Relaxed structures: Fdd2 Y3Ge5(010) on R-3 SbI3(01-12)

3 cells of Y3Ge5(010) on 2 of SbI3(01-12), with [101] along [2-1-10]; the film is strained by +3.9% and −1.4% in the plane and −0.4% along its normal. The learned potential PET-MAD placed the film on the substrate, for up to three pairs of terminations. DFT then relaxed up to 6 Å on each side of the interface, with the rest of the substrate held and the rest of the film rigid, and the same atoms of each slab alone.

The interface (45 Ge, 48 I, 16 Sb and 27 Y atoms), relaxed in r2SCAN+rVV10:
136
Lattice="7.4315 0 0 0 16.2733 0 0 0 48" pbc="T T F"
I 2.566 1.268 7.283
I 2.566 9.405 7.283
I 1.199 5.223 7.362
I 1.199 13.36 7.362
Sb 0.169 7.597 8.304
Sb 0.169 15.734 8.304
I 6.172 2.467 9.114
I 5.007 6.396 9.149
I 6.172 10.604 9.114
I 5.007 14.532 9.149
Sb 3.89 1.032 9.934
Sb 3.89 9.168 9.934
I 2.508 3.516 10.918
I 1.173 7.474 10.905
I 2.508 11.653 10.918
I 1.173 15.611 10.905
I 4.919 0.529 12.8
I 6.195 4.684 12.769
I 4.919 8.666 12.8
I 6.195 12.82 12.769
Sb 3.716 3.129 13.684
Sb 3.716 11.266 13.684
I 2.44 5.783 14.54
I 2.44 13.919 14.54
I 1.276 1.659 14.62
I 1.276 9.795 14.62
Sb 0 4.312 15.475
Sb 0 12.449 15.475
I 4.952 2.758 16.39
I 6.228 6.912 16.36
I 4.952 10.894 16.39
I 6.228 15.049 16.36
I 2.479 8.077 18.237
I 2.479 16.214 18.237
I 1.203 3.923 18.268
I 1.203 12.059 18.268
Sb 0 6.523 19.152
Sb 0 14.66 19.152
I 6.156 1.04 20.008
I 6.156 9.176 20.008
I 4.992 5.052 20.088
I 4.992 13.189 20.088
Sb 3.716 7.706 20.943
Sb 3.716 15.842 20.943
I 2.512 2.169 21.828
I 2.512 10.306 21.828
I 1.237 6.151 21.859
I 1.237 14.288 21.859
I 6.507 11.494 23.486
I 5.058 15.434 23.603
I 5.895 3.18 23.724
I 4.856 7.602 23.843
Sb 3.672 1.7 24.479
Sb 4.197 10.431 24.624
I 2.322 4.253 25.247
I 0.809 0.462 26.336
I 1.225 7.437 26.405
I 3.816 13.127 26.369
Sb 7.324 3.954 26.944
I 5.824 9.915 27.017
Sb 1.78 10.246 27.029
I 4.449 2.06 27.619
I 5.072 6.399 27.63
I 0.347 13.04 27.831
Y 5.063 12.199 28.997
Y 7.247 1.218 29.057
Y 2.49 6.656 29.086
Ge 3.098 9.681 29.173
Ge 0.744 4.119 29.341
Ge 5.439 15.132 29.306
Ge 3.818 4.323 30.42
Ge 6.308 9.814 30.387
Ge 1.347 15.296 30.351
Y 3.791 1.139 30.502
Y 6.292 6.556 30.49
Y 1.372 11.994 30.481
Ge 1.067 8.801 30.584
Ge 3.567 14.293 30.599
Ge 6.107 3.518 30.702
Ge 1.101 0.878 32.035
Ge 3.598 6.319 31.963
Y 3.833 9.346 31.959
Ge 6.08 11.767 31.978
Y 6.379 14.763 32.042
Y 1.416 3.881 32.071
Ge 6.061 1.477 32.413
Ge 1.106 6.882 32.428
Ge 3.594 12.318 32.419
Ge 3.162 1.563 33.405
Ge 5.6 7.019 33.386
Ge 0.676 12.432 33.384
Y 5.033 4.04 33.497
Y 0.081 9.455 33.459
Y 2.549 14.881 33.489
Ge 0.303 4.852 34.571
Ge 2.78 10.276 34.571
Ge 5.257 15.701 34.571
Y 0.199 1.308 34.875
Y 2.676 6.733 34.875
Y 5.153 12.157 34.875
Ge 2.392 3.514 34.966
Ge 4.869 8.938 34.966
Ge 7.346 14.363 34.966
Y 3.903 1.315 36.342
Ge 6.104 3.523 36.271
Y 6.38 6.74 36.342
Ge 1.149 8.947 36.271
Y 1.426 12.164 36.342
Ge 3.627 14.371 36.271
Ge 4.004 4.844 36.66
Ge 6.481 10.268 36.66
Ge 1.526 15.693 36.66
Ge 6.761 1.554 37.722
Y 1.317 3.98 37.724
Ge 1.807 6.978 37.722
Y 3.794 9.404 37.724
Ge 4.284 12.403 37.722
Y 6.271 14.828 37.724
Ge 2.572 1.577 38.977
Ge 5.049 7.001 38.977
Ge 0.095 12.426 38.977
Y 5.125 3.909 39.186
Y 0.171 9.333 39.186
Y 2.648 14.758 39.186
Ge 4.889 0.895 39.388
Ge 7.366 6.319 39.388
Ge 2.412 11.744 39.388
Y 0.147 1.233 40.463
Y 2.624 6.657 40.463
Y 5.102 12.082 40.463
Ge 2.547 3.622 40.611
Ge 5.025 9.046 40.611
Ge 0.07 14.471 40.611
Ge 0.22 4.23 40.735
Ge 2.697 9.654 40.735
Ge 5.174 15.079 40.735

The strained slab of Fdd2 Y3Ge5(010) alone (45 Ge and 27 Y atoms), relaxed in r2SCAN+rVV10:
72
Lattice="7.4315 0 0 0 16.2733 0 0 0 25.6" pbc="T T F"
Ge 0.473 4.301 6.979
Ge 2.95 9.725 6.979
Ge 5.428 15.149 6.979
Y 7.284 1.3 7.234
Y 2.33 6.724 7.234
Y 4.807 12.149 7.234
Ge 3.766 4.393 8.131
Ge 6.243 9.817 8.131
Ge 1.289 15.242 8.131
Y 3.809 1.174 8.442
Y 6.286 6.599 8.442
Y 1.331 12.023 8.442
Ge 6.038 3.571 8.456
Ge 1.083 8.995 8.456
Ge 3.561 14.42 8.457
Ge 1.078 0.879 9.869
Y 1.371 3.921 9.857
Ge 3.555 6.303 9.869
Y 3.849 9.346 9.857
Ge 6.032 11.728 9.87
Y 6.326 14.771 9.857
Ge 6.066 1.506 10.276
Ge 1.112 6.93 10.276
Ge 3.589 12.354 10.276
Ge 3.102 1.626 11.26
Y 5.013 4.066 11.348
Ge 5.579 7.051 11.26
Y 0.058 9.491 11.348
Ge 0.625 12.475 11.26
Y 2.536 14.915 11.348
Ge 0.281 4.871 12.433
Ge 2.759 10.295 12.433
Ge 5.236 15.72 12.433
Y 0.177 1.327 12.737
Y 2.655 6.752 12.737
Y 5.132 12.176 12.737
Ge 2.371 3.533 12.828
Ge 4.848 8.957 12.828
Ge 7.325 14.381 12.828
Ge 6.082 3.541 14.133
Ge 1.128 8.966 14.133
Ge 3.605 14.39 14.133
Y 3.882 1.334 14.204
Y 6.359 6.759 14.204
Y 1.405 12.183 14.204
Ge 3.982 4.863 14.523
Ge 6.459 10.287 14.523
Ge 1.505 15.711 14.523
Ge 6.74 1.572 15.584
Y 1.295 3.998 15.586
Ge 1.786 6.997 15.584
Y 3.772 9.423 15.586
Ge 4.263 12.421 15.584
Y 6.25 14.847 15.586
Ge 2.551 1.596 16.839
Ge 5.028 7.02 16.839
Ge 0.073 12.445 16.839
Y 5.104 3.928 17.048
Y 0.149 9.352 17.048
Y 2.627 14.776 17.048
Ge 4.867 0.914 17.25
Ge 7.344 6.338 17.25
Ge 2.39 11.762 17.25
Y 0.126 1.251 18.325
Y 2.603 6.676 18.325
Y 5.08 12.1 18.325
Ge 2.526 3.641 18.473
Ge 5.003 9.065 18.473
Ge 0.049 14.489 18.473
Ge 0.199 4.248 18.597
Ge 2.676 9.673 18.597
Ge 5.153 15.097 18.597

The interface (45 Ge, 48 I, 16 Sb and 27 Y atoms), relaxed in r2SCAN+rVV10:
136
Lattice="7.4315 0 0 0 16.2733 0 0 0 48" pbc="T T F"
I 2.566 1.268 7.028
I 2.566 9.405 7.028
I 1.199 5.223 7.107
I 1.199 13.36 7.107
Sb 0.169 7.597 8.05
Sb 0.169 15.734 8.05
I 6.172 2.467 8.859
I 5.007 6.396 8.894
I 6.172 10.604 8.859
I 5.007 14.532 8.894
Sb 3.89 1.032 9.679
Sb 3.89 9.168 9.679
I 2.508 3.516 10.663
I 1.173 7.474 10.65
I 2.508 11.653 10.663
I 1.173 15.611 10.65
I 4.919 0.529 12.545
I 6.195 4.684 12.514
I 4.919 8.666 12.545
I 6.195 12.82 12.514
Sb 3.716 3.129 13.429
Sb 3.716 11.266 13.429
I 2.44 5.783 14.285
I 2.44 13.919 14.285
I 1.276 1.659 14.365
I 1.276 9.795 14.365
Sb 0 4.312 15.22
Sb 0 12.449 15.22
I 4.952 2.758 16.136
I 6.228 6.912 16.105
I 4.952 10.894 16.136
I 6.228 15.049 16.105
I 1.203 3.923 18.013
I 2.479 8.077 17.982
I 1.203 12.059 18.013
I 2.479 16.214 17.982
Sb 0 6.523 18.898
Sb 0 14.66 18.898
I 6.156 1.04 19.753
I 4.992 5.052 19.833
I 6.156 9.176 19.753
I 4.992 13.189 19.833
Sb 3.716 7.706 20.689
Sb 3.716 15.842 20.689
I 2.512 2.169 21.573
I 1.237 6.151 21.604
I 2.512 10.306 21.573
I 1.237 14.288 21.604
I 6.267 3.24 23.292
I 6.216 11.393 23.439
I 4.93 7.323 23.496
I 5.032 15.477 23.465
Sb 4.077 1.895 24.278
Sb 3.956 10.057 24.269
I 2.797 12.658 25.419
I 2.898 4.393 25.806
I 1.754 16.15 26.379
Sb 0.572 2.726 26.595
I 6.688 5.363 26.746
I 5.208 1.41 26.923
I 5.377 9.608 26.957
Sb 0.574 11.431 27.035
I 1.729 8.664 27.101
I 6.242 13.858 27.6
Ge 0.965 2.05 29.308
Ge 3.315 12.939 29.274
Y 1.006 15.25 29.305
Y 3.525 9.712 29.434
Y 5.951 4.414 29.509
Ge 3.645 6.553 29.537
Ge 5.897 7.403 29.655
Ge 1.101 11.928 29.666
Ge 6.118 1.165 29.786
Ge 1.255 4.06 30.801
Y 5.86 12.552 30.821
Ge 3.712 14.913 30.782
Y 1.039 7.029 30.922
Ge 6.241 9.525 30.855
Y 3.454 1.643 30.96
Ge 3.674 4.627 31.294
Ge 1.312 9.93 31.383
Ge 6.295 15.441 31.375
Ge 6.712 4.703 32.344
Ge 4.201 10.149 32.298
Ge 1.722 15.562 32.266
Y 2.276 12.575 32.377
Y 7.277 1.761 32.479
Y 4.751 7.159 32.451
Ge 4.541 2.525 33.51
Ge 2.062 7.936 33.523
Ge 7.034 13.347 33.487
Y 2.163 4.443 33.789
Y 7.129 9.886 33.795
Ge 4.887 12.096 33.825
Y 4.646 15.3 33.784
Ge 2.435 1.21 33.874
Ge 7.385 6.653 33.857
Ge 6.173 1.215 35.192
Ge 3.696 6.639 35.192
Ge 1.219 12.064 35.192
Y 5.89 4.429 35.282
Y 3.413 9.854 35.282
Y 0.936 15.278 35.282
Ge 0.834 2.542 35.581
Ge 5.788 7.966 35.581
Ge 3.311 13.391 35.581
Y 3.521 1.728 36.667
Ge 2.97 4.724 36.709
Y 1.044 7.152 36.667
Ge 0.493 10.148 36.709
Y 5.998 12.577 36.667
Ge 5.447 15.572 36.709
Ge 7.331 4.654 37.811
Ge 4.854 10.078 37.811
Ge 2.377 15.503 37.811
Y 7.154 1.587 38.1
Y 4.677 7.011 38.1
Y 2.2 12.436 38.1
Ge 4.942 3.924 38.161
Ge 2.465 9.348 38.161
Ge 7.419 14.773 38.161
Ge 2.447 1.306 39.529
Y 2.239 4.315 39.529
Ge 7.402 6.731 39.529
Y 7.193 9.74 39.529
Ge 4.924 12.155 39.529
Y 4.716 15.164 39.529
Ge 4.788 1.986 39.946
Ge 2.311 7.411 39.946
Ge 7.265 12.835 39.946
Y 6.192 4.401 40.77
Y 3.715 9.825 40.77
Y 1.237 15.249 40.77
Ge 0.526 1.925 41.017
Ge 5.481 7.349 41.017
Ge 3.004 12.774 41.017

The strained slab of Fdd2 Y3Ge5(010) alone (45 Ge and 27 Y atoms), relaxed in r2SCAN+rVV10:
72
Lattice="7.4315 0 0 0 16.2733 0 0 0 25.6" pbc="T T F"
Ge 0.883 1.937 6.979
Ge 5.837 7.361 6.978
Ge 3.36 12.783 6.979
Ge 5.987 1.28 7.111
Ge 3.51 6.703 7.112
Ge 1.032 12.131 7.113
Y 5.911 4.351 7.214
Y 3.435 9.773 7.214
Y 0.956 15.2 7.215
Ge 1.187 4.003 8.318
Ge 6.14 9.426 8.32
Ge 3.663 14.85 8.317
Y 3.418 1.619 8.533
Y 0.94 7.044 8.534
Y 5.895 12.469 8.534
Ge 3.52 4.669 8.772
Ge 1.042 10.096 8.769
Ge 5.995 15.519 8.769
Y 7.23 1.664 9.966
Ge 6.73 4.67 9.963
Y 4.753 7.088 9.966
Ge 4.253 10.094 9.964
Y 2.276 12.513 9.967
Ge 1.777 15.519 9.963
Ge 4.547 2.517 11.078
Ge 2.07 7.94 11.079
Ge 7.024 13.365 11.079
Ge 2.429 1.213 11.44
Y 2.15 4.424 11.369
Ge 7.383 6.638 11.44
Y 7.105 9.848 11.368
Ge 4.906 12.062 11.44
Y 4.628 15.273 11.369
Ge 6.16 1.195 12.768
Ge 3.683 6.619 12.768
Ge 1.205 12.044 12.768
Y 5.877 4.409 12.858
Y 3.4 9.834 12.858
Y 0.923 15.258 12.858
Ge 0.821 2.522 13.158
Ge 5.775 7.947 13.158
Ge 3.298 13.371 13.158
Y 3.507 1.708 14.243
Y 1.03 7.132 14.243
Y 5.984 12.557 14.243
Ge 2.957 4.704 14.285
Ge 0.479 10.128 14.285
Ge 5.434 15.553 14.285
Ge 7.317 4.634 15.388
Ge 4.84 10.058 15.388
Ge 2.363 15.483 15.388
Y 7.141 1.567 15.676
Ge 4.929 3.904 15.738
Y 4.664 6.992 15.676
Ge 2.451 9.328 15.738
Y 2.187 12.416 15.676
Ge 7.406 14.753 15.738
Ge 2.434 1.286 17.105
Y 2.226 4.295 17.106
Ge 7.388 6.711 17.105
Y 7.18 9.72 17.106
Ge 4.911 12.135 17.105
Y 4.703 15.144 17.106
Ge 4.774 1.967 17.522
Ge 2.297 7.391 17.522
Ge 7.252 12.816 17.522
Y 6.178 4.381 18.346
Y 3.701 9.805 18.346
Y 1.224 15.23 18.346
Ge 0.513 1.905 18.593
Ge 5.467 7.33 18.593
Ge 2.99 12.754 18.593
